Relaxed crystal structures

ThIrH3 (P21/m), relaxed in r2SCAN:
{"group": "P2_1/m", "cell": {"a": 4.433, "b": 4.531, "c": 5.998, "beta": 109.86}, "sites": [["Th", "2e", 0.1227, 0.25, 0.2537], ["Ir", "2e", 0.4144, 0.25, 0.8343], ["H", "2e", 0.8028, 0.25, 0.8294], ["H", "4f", 0.3111, 0.5222, 0.6324]]}

ThAu2In (Fm-3m), relaxed in r2SCAN:
{"group": "Fm-3m", "cell": {"a": 7.145}, "sites": [["Th", "4a", 0, 0, 0], ["Au", "8c", 0.25, 0.25, 0.25], ["In", "4b", 0.5, 0.5, 0.5]]}

ThAu2In (Fm-3m), relaxed in PBEsol:
{"group": "Fm-3m", "cell": {"a": 7.072}, "sites": [["Th", "4a", 0, 0, 0], ["Au", "8c", 0.25, 0.25, 0.25], ["In", "4b", 0.5, 0.5, 0.5]]}

Th2Ni5B4 (C2/m), relaxed in r2SCAN:
{"group": "C2/m", "cell": {"a": 9.629, "b": 5.227, "c": 6.608, "beta": 124.34}, "sites": [["Th", "4i", 0.2628, 0, 0.8347], ["Ni", "2a", 0, 0, 0], ["Ni", "8j", 0.0765, 0.2602, 0.369], ["B", "4i", 0.2196, 0, 0.3342], ["B", "4i", 0.4022, 0, 0.357]]}

ThAu2Al2 (I4/mmm), relaxed in r2SCAN:
{"group": "I4/mmm", "cell": {"a": 4.429, "c": 10.38}, "sites": [["Th", "2a", 0, 0, 0], ["Au", "4d", 0, 0.5, 0.25], ["Al", "4e", 0, 0, 0.3776]]}
